Relaxed crystal structures

MnPdSb (F-43m), relaxed in r2SCAN+rVV10:
{"group": "F-43m", "cell": {"a": 6.179}, "sites": [["Mn", "4a", 0, 0, 0], ["Sb", "4b", 0.5, 0.5, 0.5], ["Pd", "4c", 0.25, 0.25, 0.25]]}

MnPdGa (P63/mmc), relaxed in r2SCAN+rVV10:
{"group": "P6_3/mmc", "cell": {"a": 4.313, "c": 5.489}, "sites": [["Mn", "2a", 0, 0, 0], ["Ga", "2c", "1/3", "2/3", 0.25], ["Pd", "2d", "1/3", "2/3", 0.75]]}

Pd2MnSn (Fm-3m), relaxed in r2SCAN+rVV10:
{"group": "Fm-3m", "cell": {"a": 6.362}, "sites": [["Mn", "4a", 0, 0, 0], ["Sn", "4b", 0.5, 0.5, 0.5], ["Pd", "8c", 0.25, 0.25, 0.25]]}

MnPdTe (F-43m), relaxed in r2SCAN+rVV10:
{"group": "F-43m", "cell": {"a": 6.288}, "sites": [["Mn", "4a", 0, 0, 0], ["Te", "4b", 0.5, 0.5, 0.5], ["Pd", "4c", 0.25, 0.25, 0.25]]}

MnRhTe (F-43m), relaxed in r2SCAN+rVV10:
{"group": "F-43m", "cell": {"a": 6.112}, "sites": [["Mn", "4a", 0, 0, 0], ["Te", "4b", 0.5, 0.5, 0.5], ["Rh", "4c", 0.25, 0.25, 0.25]]}

MnNi2Pd (P4/mmm), relaxed in r2SCAN+rVV10:
{"group": "P4/mmm", "cell": {"a": 3.678, "c": 3.644}, "sites": [["Mn", "1a", 0, 0, 0], ["Pd", "1c", 0.5, 0.5, 0], ["Ni", "2e", 0, 0.5, 0.5]]}

MnPdPt2 (P4/mmm), relaxed in r2SCAN+rVV10:
{"group": "P4/mmm", "cell": {"a": 3.884, "c": 3.897}, "sites": [["Mn", "1a", 0, 0, 0], ["Pd", "1c", 0.5, 0.5, 0], ["Pt", "2e", 0, 0.5, 0.5]]}

MnPdAs (P-62m), relaxed in r2SCAN+rVV10:
{"group": "P-62m", "cell": {"a": 6.633, "c": 3.762}, "sites": [["Mn", "3g", 0.5951, 0, 0.5], ["Pd", "3f", 0.2622, 0, 0], ["As", "2c", "1/3", "2/3", 0], ["As", "1b", 0, 0, 0.5]]}

MnPdAs (F-43m), relaxed in r2SCAN+rVV10:
{"group": "F-43m", "cell": {"a": 5.942}, "sites": [["Mn", "4a", 0, 0, 0], ["As", "4b", 0.5, 0.5, 0.5], ["Pd", "4c", 0.25, 0.25, 0.25]]}

Mn2Ni5Pd (I4/mmm), relaxed in r2SCAN+rVV10:
{"group": "I4/mmm", "cell": {"a": 5.113, "c": 7.18}, "sites": [["Pd", "2a", 0, 0, 0], ["Ni", "2b", 0, 0, 0.5], ["Mn", "4c", 0, 0.5, 0], ["Ni", "8f", 0.25, 0.25, 0.25]]}

MnPdSn (F-43m), relaxed in r2SCAN+rVV10:
{"group": "F-43m", "cell": {"a": 6.172}, "sites": [["Mn", "4a", 0, 0, 0], ["Sn", "4b", 0.5, 0.5, 0.5], ["Pd", "4c", 0.25, 0.25, 0.25]]}
